Relaxed structures from a DFT study of Cr on Co's site at the basal ⟨a⟩ edge dislocation in Co (P63/mmc)

They can include metastable forms and reference structures, such as a clean host or a free molecule. Learned potentials proposed many of the starting structures, and made any amorphous part.

The defect in the dipole's cell (Co743Cr, net moment 1229.1 μB), relaxed in RPBE with the first 500 atoms held:
744
Lattice="39.1538 0 0 0.0682 24.4975 2.1788 0 0 8.7151" pbc="T T T"
Co 9.427 5.296 0.511
Co 12.111 5.293 0.528
Co 4.012 5.225 0.642
Co 6.728 5.303 0.561
Co 14.832 5.261 0.603
Co 19.924 0.987 0.742
Co 38.115 0.956 0.746
Co 1.569 1.085 0.725
Co 17.309 1.12 0.718
Co 4.181 1.202 0.7
Co 14.694 1.227 0.691
Co 6.795 1.272 0.68
Co 9.428 1.291 0.673
Co 12.07 1.279 0.676
Co 25.227 4.828 0.71
Co 27.77 4.785 0.712
Co 30.311 4.782 0.713
Co 32.853 4.818 0.712
Co 22.678 4.904 0.705
Co 35.397 4.888 0.71
Co 20.113 5.01 0.694
Co 37.952 4.985 0.704
Co 1.378 5.101 0.686
Co 17.511 5.135 0.667
Co 27.724 0.73 0.791
Co 30.327 0.726 0.792
Co 25.126 0.775 0.777
Co 32.924 0.762 0.779
Co 35.516 0.841 0.763
Co 22.529 0.862 0.76
Co 5.88 9.446 0.857
Co 10.704 9.447 0.927
Co 8.297 9.457 0.914
Co 13.114 9.45 0.887
Co 8.098 3.301 1.234
Co 10.758 3.294 1.22
Co 2.815 3.167 1.345
Co 16.056 3.208 1.316
Co 5.452 3.277 1.287
Co 13.414 3.287 1.257
Co 29.032 2.748 1.447
Co 23.881 2.838 1.432
Co 26.457 2.773 1.443
Co 31.605 2.765 1.446
Co 34.178 2.823 1.438
Co 21.295 2.939 1.408
Co 36.756 2.914 1.421
Co 0.197 3.033 1.391
Co 18.688 3.068 1.37
Co 31.555 6.834 1.409
Co 34.058 6.886 1.416
Co 36.555 6.968 1.428
Co 39.034 7.077 1.449
Co 36.426 11.074 1.426
Co 36.335 15.195 1.408
Co 19.091 7.109 1.463
Co 2.326 7.209 1.496
Co 16.668 7.256 1.538
Co 38.873 11.199 1.466
Co 2.159 11.333 1.507
Co 38.774 15.333 1.453
Co 2.073 15.455 1.482
Co 4.541 15.55 1.504
Co 7.018 15.61 1.521
Co 9.498 15.634 1.53
Co 11.977 15.621 1.527
Co 14.454 15.571 1.511
Co 4.726 7.351 1.606
Co 4.603 11.448 1.552
Co 7.053 11.51 1.598
Co 9.497 11.519 1.625
Co 11.937 11.513 1.614
Co 14.385 11.471 1.573
Co 7.105 7.394 1.748
Co 14.284 7.38 1.679
Co 9.499 7.357 1.81
Co 11.901 7.366 1.789
Co 8.084 5.301 2.708
Co 10.768 5.293 2.689
Co 13.466 5.29 2.739
Co 2.685 5.163 2.847
Co 16.184 5.202 2.819
Co 5.364 5.279 2.782
Co 34.017 8.931 2.846
Co 36.408 13.135 2.837
Co 36.248 17.255 2.838
Co 23.828 0.813 2.948
Co 21.228 0.921 2.93
Co 36.815 0.895 2.934
Co 0.264 1.021 2.915
Co 2.875 1.147 2.892
Co 18.617 1.054 2.909
Co 5.487 1.244 2.867
Co 16.001 1.18 2.883
Co 8.109 1.286 2.854
Co 10.75 1.288 2.852
Co 13.384 1.26 2.861
Co 26.499 4.802 2.89
Co 29.041 4.779 2.891
Co 31.582 4.795 2.891
Co 34.124 4.849 2.89
Co 23.953 4.862 2.887
Co 36.673 4.933 2.886
Co 0.084 5.042 2.875
Co 21.398 4.954 2.88
Co 18.818 5.07 2.862
Co 36.488 9.019 2.867
Co 38.945 9.135 2.894
Co 2.234 9.27 2.934
Co 38.848 13.268 2.879
Co 2.138 13.397 2.919
Co 38.682 17.392 2.898
Co 2 17.507 2.923
Co 4.494 17.596 2.936
Co 14.507 17.618 2.94
Co 6.996 17.656 2.944
Co 9.501 17.681 2.947
Co 12.005 17.668 2.946
Co 1.774 21.559 2.94
Co 17.234 21.588 2.938
Co 4.356 21.657 2.92
Co 6.929 21.723 2.91
Co 12.077 21.736 2.91
Co 14.652 21.68 2.919
Co 9.502 21.751 2.907
Co 26.424 0.747 2.964
Co 29.026 0.724 2.973
Co 31.626 0.739 2.966
Co 34.22 0.796 2.95
Co 16.754 9.315 2.956
Co 4.665 9.403 2.997
Co 14.325 9.43 3.032
Co 4.591 13.5 2.958
Co 14.402 13.522 2.971
Co 7.047 13.562 2.987
Co 9.499 13.581 2.998
Co 11.949 13.57 2.994
Co 35.703 21.3 3.024
Co 38.328 21.434 2.974
Co 9.501 9.449 3.107
Co 7.091 9.462 3.068
Co 11.908 9.45 3.091
Co 6.774 3.299 3.437
Co 9.428 3.297 3.399
Co 12.088 3.293 3.412
Co 1.503 3.099 3.549
Co 17.375 3.14 3.523
Co 4.133 3.23 3.496
Co 14.736 3.26 3.465
Co 25.169 2.801 3.617
Co 27.744 2.755 3.625
Co 30.319 2.752 3.626
Co 32.892 2.789 3.622
Co 22.59 2.884 3.6
Co 35.466 2.864 3.609
Co 19.995 3.001 3.57
Co 38.051 2.971 3.586
Co 32.807 6.855 3.591
Co 35.308 6.923 3.6
Co 37.798 7.02 3.615
Co 1.109 7.141 3.646
Co 35.2 11.022 3.585
Co 37.65 11.134 3.625
Co 37.553 15.265 3.612
Co 0.845 15.397 3.647
Co 3.142 19.59 3.646
Co 15.861 19.616 3.647
Co 5.689 19.667 3.643
Co 8.231 19.712 3.642
Co 10.772 19.718 3.642
Co 13.314 19.685 3.644
Co 36.955 23.383 3.635
Co 0.411 23.512 3.613
Co 18.601 23.545 3.607
Co 3.012 23.633 3.595
Co 5.606 23.722 3.579
Co 13.402 23.739 3.573
Co 15.998 23.662 3.589
Co 8.2 23.768 3.565
Co 10.802 23.773 3.561
Co 17.873 7.18 3.671
Co 3.531 7.281 3.721
Co 0.939 11.266 3.665
Co 3.38 11.396 3.708
Co 15.61 11.429 3.727
Co 3.305 15.506 3.672
Co 5.779 15.585 3.692
Co 8.258 15.627 3.706
Co 10.738 15.632 3.709
Co 13.216 15.601 3.699
Co 37.147 19.369 3.677
Co 0.583 19.487 3.654
Co 31.726 23.219 3.678
Co 34.343 23.275 3.661
Co 15.473 7.331 3.782
Co 5.828 11.487 3.755
Co 8.277 11.519 3.794
Co 10.717 11.517 3.803
Co 13.16 11.499 3.775
Co 5.916 7.396 3.861
Co 13.095 7.382 3.925
Co 8.299 7.373 3.97
Co 10.701 7.354 3.988
Co 6.728 5.302 4.919
Co 9.427 5.296 4.868
Co 12.111 5.294 4.886
Co 14.694 1.227 5.049
Co 6.795 1.272 5.037
Co 9.428 1.291 5.031
Co 12.07 1.279 5.034
Co 1.378 5.101 5.043
Co 17.511 5.135 5.024
Co 4.011 5.226 4.999
Co 14.831 5.261 4.96
Co 35.254 8.971 5.035
Co 37.628 13.2 5.037
Co 27.724 0.73 5.149
Co 25.126 0.775 5.135
Co 32.924 0.762 5.137
Co 35.516 0.841 5.121
Co 22.529 0.862 5.118
Co 19.924 0.987 5.099
Co 38.115 0.956 5.104
Co 1.569 1.085 5.083
Co 17.309 1.12 5.075
Co 4.181 1.202 5.058
Co 25.227 4.828 5.067
Co 27.77 4.785 5.07
Co 30.311 4.782 5.07
Co 32.853 4.818 5.07
Co 22.678 4.904 5.063
Co 35.397 4.888 5.068
Co 20.113 5.01 5.052
Co 37.952 4.985 5.061
Co 37.719 9.074 5.058
Co 1.014 9.201 5.09
Co 3.45 9.34 5.14
Co 0.915 13.334 5.078
Co 3.363 13.453 5.117
Co 37.459 17.326 5.054
Co 0.76 17.452 5.092
Co 3.245 17.555 5.109
Co 5.744 17.63 5.119
Co 13.257 17.647 5.123
Co 8.248 17.673 5.125
Co 10.753 17.679 5.126
Co 0.477 21.499 5.134
Co 3.067 21.612 5.108
Co 15.941 21.639 5.106
Co 5.642 21.695 5.093
Co 8.215 21.742 5.087
Co 10.789 21.749 5.087
Co 13.364 21.713 5.092
Co 30.327 0.726 5.15
Co 5.88 9.446 5.214
Co 15.539 9.382 5.171
Co 13.114 9.45 5.245
Co 5.819 13.536 5.153
Co 8.274 13.576 5.174
Co 10.724 13.579 5.176
Co 13.175 13.552 5.164
Co 34.384 21.243 5.232
Co 37.018 21.367 5.176
Co 10.704 9.447 5.285
Co 8.297 9.457 5.272
Co 5.452 3.278 5.645
Co 8.099 3.301 5.591
Co 10.759 3.294 5.577
Co 13.414 3.287 5.615
Co 0.197 3.033 5.748
Co 18.688 3.068 5.727
Co 2.815 3.167 5.703
Co 16.056 3.208 5.674
Co 6.902 23.75 5.75
Co 9.5 23.775 5.739
Co 12.103 23.761 5.744
Co 29.031 2.748 5.805
Co 23.881 2.838 5.789
Co 26.457 2.773 5.801
Co 31.605 2.765 5.803
Co 34.178 2.823 5.795
Co 21.295 2.939 5.766
Co 36.756 2.914 5.778
Co 31.555 6.834 5.767
Co 34.058 6.886 5.774
Co 36.555 6.968 5.786
Co 19.091 7.109 5.82
Co 39.034 7.077 5.806
Co 36.426 11.074 5.784
Co 38.873 11.199 5.823
Co 36.335 15.195 5.766
Co 38.774 15.333 5.81
Co 2.073 15.455 5.839
Co 38.447 19.429 5.842
Co 1.865 19.542 5.828
Co 4.416 19.633 5.823
Co 6.96 19.694 5.821
Co 9.501 19.72 5.82
Co 12.043 19.706 5.822
Co 14.587 19.655 5.824
Co 33.036 23.24 5.85
Co 35.649 23.324 5.827
Co 38.261 23.447 5.803
Co 19.906 23.478 5.797
Co 1.712 23.575 5.783
Co 17.298 23.608 5.777
Co 4.309 23.683 5.766
Co 14.7 23.706 5.76
Co 2.326 7.209 5.854
Co 16.668 7.256 5.895
Co 2.159 11.333 5.865
Co 4.603 11.448 5.91
Co 14.385 11.471 5.93
Co 4.541 15.55 5.861
Co 7.018 15.61 5.879
Co 9.498 15.634 5.888
Co 11.977 15.621 5.884
Co 14.454 15.571 5.869
Co 35.831 19.305 5.878
Co 4.726 7.352 5.964
Co 14.284 7.38 6.036
Co 7.053 11.51 5.956
Co 9.497 11.519 5.982
Co 11.937 11.513 5.972
Co 7.105 7.393 6.106
Co 11.901 7.366 6.147
Co 9.498 7.357 6.167
Co 10.768 5.293 7.047
Co 5.364 5.28 7.14
Co 8.084 5.301 7.065
Co 13.467 5.29 7.097
Co 2.875 1.147 7.249
Co 5.487 1.244 7.225
Co 16.001 1.18 7.24
Co 8.109 1.286 7.211
Co 10.75 1.288 7.21
Co 13.385 1.26 7.218
Co 26.499 4.802 7.247
Co 29.041 4.779 7.249
Co 31.582 4.795 7.249
Co 34.124 4.849 7.248
Co 23.953 4.862 7.244
Co 36.673 4.933 7.244
Co 0.084 5.042 7.233
Co 21.398 4.954 7.237
Co 18.818 5.07 7.22
Co 2.685 5.163 7.205
Co 16.184 5.202 7.176
Co 34.017 8.931 7.204
Co 36.488 9.019 7.225
Co 36.408 13.135 7.194
Co 38.848 13.268 7.237
Co 36.248 17.255 7.195
Co 26.424 0.747 7.322
Co 29.026 0.724 7.33
Co 31.626 0.739 7.323
Co 23.828 0.813 7.305
Co 34.22 0.796 7.308
Co 21.228 0.921 7.288
Co 36.815 0.895 7.292
Co 0.264 1.021 7.273
Co 18.617 1.054 7.266
Co 38.945 9.135 7.252
Co 2.234 9.27 7.291
Co 16.754 9.314 7.314
Co 2.138 13.397 7.276
Co 4.591 13.5 7.315
Co 14.402 13.522 7.328
Co 7.047 13.562 7.345
Co 38.682 17.392 7.256
Co 2 17.507 7.28
Co 4.494 17.596 7.293
Co 14.507 17.618 7.297
Co 6.996 17.656 7.302
Co 9.501 17.681 7.305
Co 12.005 17.668 7.304
Co 38.328 21.434 7.332
Co 1.774 21.558 7.298
Co 17.234 21.588 7.296
Co 4.356 21.658 7.278
Co 6.929 21.723 7.268
Co 12.077 21.736 7.267
Co 14.652 21.68 7.276
Co 9.502 21.751 7.265
Co 4.665 9.403 7.354
Co 14.325 9.43 7.389
Co 7.091 9.461 7.426
Co 11.908 9.45 7.449
Co 9.499 13.581 7.356
Co 11.949 13.57 7.351
Co 35.703 21.3 7.382
Co 9.501 9.449 7.464
Co 6.773 3.299 7.794
Co 9.428 3.296 7.756
Co 12.088 3.293 7.769
Co 14.736 3.26 7.823
Co 19.995 3.001 7.927
Co 38.051 2.971 7.944
Co 1.503 3.099 7.906
Co 17.375 3.14 7.881
Co 4.133 3.23 7.853
Co 32.807 6.855 7.948
Co 35.2 11.022 7.943
Co 5.605 23.722 7.937
Co 13.402 23.739 7.93
Co 15.998 23.662 7.947
Co 8.2 23.768 7.922
Co 10.802 23.773 7.919
Co 25.169 2.801 7.975
Co 27.744 2.755 7.982
Co 30.319 2.752 7.983
Co 32.892 2.789 7.979
Co 22.59 2.884 7.958
Co 35.466 2.864 7.967
Co 35.308 6.923 7.958
Co 37.798 7.02 7.973
Co 1.109 7.141 8.003
Co 17.873 7.18 8.028
Co 37.65 11.134 7.982
Co 0.939 11.266 8.022
Co 37.553 15.265 7.969
Co 0.845 15.397 8.005
Co 3.305 15.506 8.03
Co 5.779 15.585 8.049
Co 37.147 19.368 8.035
Co 0.583 19.487 8.012
Co 3.142 19.59 8.003
Co 15.861 19.616 8.005
Co 5.689 19.667 8
Co 8.231 19.712 7.999
Co 10.772 19.718 8
Co 13.314 19.685 8.001
Co 31.726 23.219 8.035
Co 34.343 23.275 8.018
Co 36.955 23.383 7.993
Co 0.411 23.512 7.971
Co 18.601 23.545 7.965
Co 3.012 23.633 7.953
Co 3.531 7.281 8.078
Co 15.473 7.33 8.139
Co 3.38 11.396 8.066
Co 15.61 11.429 8.085
Co 5.828 11.487 8.112
Co 13.16 11.5 8.132
Co 8.258 15.627 8.063
Co 10.738 15.632 8.067
Co 13.216 15.601 8.056
Co 5.916 7.397 8.218
Co 8.276 11.519 8.152
Co 10.717 11.517 8.16
Co 8.298 7.372 8.327
Co 10.701 7.354 8.346
Co 13.095 7.382 8.282
Co 35.254 8.971 9.392
Co 37.719 9.074 9.416
Co 1.014 9.201 9.448
Co 37.628 13.2 9.395
Co 0.915 13.334 9.435
Co 37.459 17.326 9.411
Co 0.76 17.452 9.449
Co 5.642 21.695 9.45
Co 8.215 21.742 9.444
Co 10.789 21.749 9.444
Co 13.364 21.713 9.449
Co 3.45 9.34 9.498
Co 15.539 9.382 9.529
Co 3.363 13.453 9.475
Co 5.819 13.536 9.511
Co 8.274 13.576 9.531
Co 10.724 13.579 9.534
Co 13.175 13.551 9.521
Co 3.245 17.555 9.466
Co 5.744 17.63 9.477
Co 13.257 17.647 9.48
Co 8.248 17.673 9.482
Co 10.753 17.679 9.484
Co 37.018 21.367 9.533
Co 0.477 21.499 9.492
Co 3.066 21.612 9.465
Co 15.941 21.639 9.463
Co 34.384 21.243 9.589
Co 1.712 23.575 10.14
Co 17.298 23.608 10.134
Co 4.309 23.683 10.124
Co 6.902 23.75 10.108
Co 14.7 23.706 10.117
Co 9.5 23.776 10.097
Co 12.103 23.761 10.102
Co 35.831 19.305 10.236
Co 38.447 19.429 10.2
Co 1.865 19.542 10.185
Co 4.416 19.632 10.18
Co 6.96 19.694 10.178
Co 9.501 19.72 10.178
Co 12.043 19.706 10.179
Co 14.587 19.655 10.181
Co 33.036 23.24 10.207
Co 35.649 23.324 10.184
Co 38.261 23.447 10.16
Co 19.906 23.478 10.154
Co 26.546 6.841 1.41
Co 29.05 6.818 1.407
Co 24.046 6.899 1.417
Co 21.556 6.989 1.432
Co 26.614 10.939 1.364
Co 29.066 10.919 1.357
Co 31.517 10.929 1.363
Co 24.162 10.998 1.391
Co 33.972 10.98 1.388
Co 21.711 11.1 1.433
Co 21.809 15.221 1.412
Co 19.269 11.233 1.477
Co 16.831 11.371 1.524
Co 19.374 15.364 1.458
Co 16.922 15.484 1.488
Co 29.081 17.144 2.547
Co 26.686 17.122 2.591
Co 31.479 17.118 2.582
Co 26.639 12.992 2.747
Co 29.076 12.982 2.731
Co 31.515 12.982 2.747
Co 24.294 17.131 2.716
Co 33.858 17.12 2.71
Co 24.105 8.948 2.848
Co 26.58 8.889 2.831
Co 29.058 8.866 2.824
Co 31.538 8.879 2.83
Co 24.17 13.045 2.791
Co 33.964 13.029 2.79
Co 21.731 13.16 2.842
Co 21.906 17.28 2.843
Co 21.639 9.042 2.872
Co 19.189 9.168 2.905
Co 19.295 13.3 2.886
Co 16.853 13.429 2.931
Co 19.472 17.422 2.901
Co 17 17.535 2.926
Co 22.461 21.322 3.023
Co 19.834 21.464 2.972
Co 25.101 21.219 3.082
Co 27.752 21.203 3.13
Co 30.412 21.2 3.131
Co 33.063 21.208 3.083
Co 27.885 15.049 3.431
Co 30.288 15.047 3.433
Co 27.841 10.927 3.539
Co 30.291 10.92 3.537
Cr 25.454 15.04 3.485
Co 32.696 15.042 3.481
Co 27.798 6.825 3.587
Co 30.302 6.821 3.586
Co 22.799 6.941 3.602
Co 25.295 6.867 3.591
Co 20.319 7.046 3.623
Co 32.744 10.949 3.552
Co 22.934 11.044 3.592
Co 25.388 10.966 3.555
Co 20.488 11.163 3.634
Co 23.016 15.148 3.556
Co 35.122 15.126 3.555
Co 20.589 15.295 3.616
Co 21.214 23.41 3.629
Co 18.05 11.303 3.679
Co 18.148 15.428 3.653
Co 15.689 15.532 3.679
Co 34.491 19.244 3.732
Co 23.664 19.26 3.73
Co 21.009 19.396 3.676
Co 18.42 19.517 3.655
Co 26.447 23.227 3.676
Co 29.087 23.208 3.682
Co 23.829 23.293 3.656
Co 26.389 19.202 3.815
Co 29.077 19.203 3.849
Co 31.767 19.196 3.813
Co 27.878 17.132 4.736
Co 30.281 17.136 4.733
Co 25.498 17.11 4.835
Co 32.668 17.1 4.815
Co 27.85 12.988 4.913
Co 30.291 12.979 4.913
Co 32.737 12.999 4.946
Co 25.342 8.914 5.017
Co 27.819 8.872 5.005
Co 30.298 8.868 5.005
Co 32.778 8.901 5.016
Co 22.87 8.989 5.038
Co 25.406 13.009 4.961
Co 22.96 13.101 4.995
Co 35.187 13.075 4.993
Co 20.517 13.229 5.042
Co 23.116 17.197 4.965
Co 35.048 17.182 4.961
Co 20.412 9.102 5.066
Co 17.97 9.241 5.106
Co 18.077 13.368 5.088
Co 15.629 13.481 5.131
Co 20.7 17.355 5.056
Co 18.242 17.482 5.095
Co 15.756 17.58 5.113
Co 18.531 21.53 5.132
Co 23.779 21.263 5.229
Co 21.144 21.394 5.174
Co 26.424 21.205 5.289
Co 29.081 21.203 5.316
Co 31.74 21.198 5.29
Co 26.672 15.048 5.643
Co 31.486 15.039 5.631
Co 29.079 15.051 5.605
Co 26.616 10.939 5.723
Co 29.066 10.92 5.714
Co 31.516 10.929 5.721
Co 33.972 10.98 5.746
Co 24.241 15.091 5.71
Co 33.906 15.071 5.696
Co 26.546 6.841 5.767
Co 29.05 6.818 5.765
Co 24.046 6.899 5.775
Co 21.556 6.989 5.789
Co 24.16 10.997 5.75
Co 21.711 11.101 5.79
Co 19.269 11.233 5.835
Co 21.813 15.221 5.768
Co 19.376 15.364 5.815
Co 16.922 15.484 5.846
Co 19.71 19.458 5.842
Co 17.139 19.57 5.829
Co 22.521 23.347 5.822
Co 25.136 23.253 5.847
Co 16.831 11.371 5.882
Co 22.325 19.328 5.875
Co 27.765 23.214 5.859
Co 30.408 23.209 5.859
Co 25.018 19.223 5.951
Co 27.736 19.202 6.018
Co 30.419 19.201 6.018
Co 33.129 19.204 5.953
Co 29.081 17.144 6.903
Co 31.479 17.116 6.94
Co 26.685 17.12 6.952
Co 26.631 12.992 7.11
Co 29.072 12.981 7.086
Co 31.513 12.982 7.104
Co 33.963 13.03 7.148
Co 24.304 17.141 7.079
Co 33.858 17.12 7.067
Co 24.105 8.947 7.206
Co 26.58 8.889 7.189
Co 29.059 8.865 7.181
Co 31.538 8.88 7.188
Co 21.639 9.042 7.229
Co 24.178 13.048 7.155
Co 21.736 13.16 7.197
Co 19.297 13.3 7.244
Co 21.911 17.281 7.198
Co 19.189 9.169 7.262
Co 16.853 13.429 7.288
Co 19.474 17.422 7.258
Co 17.001 17.535 7.284
Co 19.834 21.464 7.329
Co 25.101 21.221 7.44
Co 33.063 21.207 7.441
Co 22.46 21.323 7.379
Co 27.75 21.202 7.488
Co 30.412 21.2 7.488
Co 27.878 15.05 7.794
Co 30.282 15.047 7.79
Co 32.693 15.042 7.838
Co 25.459 15.054 7.845
Co 27.798 6.825 7.945
Co 30.302 6.821 7.944
Co 25.295 6.866 7.949
Co 27.841 10.924 7.896
Co 30.29 10.92 7.894
Co 32.744 10.949 7.91
Co 22.935 11.043 7.948
Co 25.389 10.964 7.913
Co 35.121 15.126 7.912
Co 23.025 15.15 7.917
Co 22.799 6.941 7.96
Co 20.319 7.046 7.98
Co 20.489 11.164 7.991
Co 18.051 11.304 8.037
Co 20.596 15.294 7.973
Co 18.151 15.428 8.01
Co 15.69 15.532 8.037
Co 21.01 19.396 8.034
Co 18.421 19.517 8.013
Co 26.448 23.227 8.033
Co 29.086 23.208 8.039
Co 23.829 23.293 8.015
Co 21.213 23.41 7.987
Co 34.491 19.244 8.09
Co 23.661 19.265 8.089
Co 26.383 19.201 8.172
Co 29.076 19.204 8.206
Co 31.767 19.196 8.17
Co 27.878 17.138 9.096
Co 30.281 17.136 9.09
Co 25.491 17.102 9.188
Co 32.669 17.1 9.173
Co 25.405 13.013 9.312
Co 27.853 12.983 9.271
Co 30.292 12.979 9.27
Co 32.738 12.999 9.303
Co 23.108 17.204 9.325
Co 35.049 17.182 9.318
Co 25.342 8.912 9.375
Co 27.819 8.873 9.363
Co 30.298 8.868 9.362
Co 32.778 8.901 9.374
Co 22.87 8.99 9.396
Co 20.412 9.101 9.423
Co 22.954 13.097 9.353
Co 35.187 13.075 9.35
Co 20.516 13.23 9.4
Co 18.076 13.368 9.445
Co 20.697 17.354 9.414
Co 17.97 9.241 9.464
Co 15.628 13.481 9.488
Co 18.24 17.482 9.452
Co 15.755 17.58 9.47
Co 21.144 21.394 9.531
Co 18.531 21.529 9.489
Co 26.424 21.205 9.647
Co 31.74 21.198 9.647
Co 23.781 21.26 9.589
Co 29.083 21.205 9.673
Co 26.675 15.044 9.985
Co 31.487 15.039 9.988
Co 29.081 15.052 9.964
Co 24.236 15.088 10.051
Co 33.907 15.071 10.053
Co 22.324 19.33 10.235
Co 19.71 19.459 10.199
Co 17.138 19.57 10.186
Co 27.765 23.213 10.216
Co 30.409 23.21 10.217
Co 22.521 23.346 10.179
Co 25.137 23.253 10.204
Co 25.027 19.212 10.313
Co 33.129 19.204 10.311
Co 27.738 19.208 10.373
Co 30.419 19.201 10.375
